Relaxed surfaces of Ag2CdSnTe4 (I-4)

Miller indices refer to the conventional cell with roughly a = 6.5 Å, c = 12.8 Å. A slab's termination, or an adsorbate's site, needn't be the most stable one. Unless it was free, the lattice is the bulk crystal's, which may come from another functional.

A (103) slab (6 Ag, 3 Cd, 3 Sn and 12 Te atoms), relaxed in r2SCAN with the first 10 atoms held:
24
Lattice="6.511 0 0 -3.2555 11.6843 0 0 0 24.6889" pbc="T T F"
Sn 3.256 9.763 10.341
Te 1.596 0.329 10.774
Ag 0 2.56 11.234
Te 1.612 4.778 11.703
Ag 0 7.042 12.128
Te 1.659 9.266 12.578
Cd 0 11.523 13.021
Te 4.899 2.109 13.456
Sn 3.256 4.32 13.915
Te -1.659 6.571 14.348
Te 1.011 5.128 7.624
Te 2.102 9.96 7.838
Ag 0.631 7.716 8.403
Te 5.529 3.468 8.741
Ag 0.104 11.122 9.042
Cd 3.306 5.14 9.37
Te -1.659 7.527 9.944
Ag 3.107 8.756 14.965
Ag 0.57 1.66 15.131
Te -1.478 10.842 15.345
Cd 0.463 6.156 16.053
Te 1.91 3.784 16.284
Sn 1.245 10.816 16.356
Te 1.734 8.235 17.353
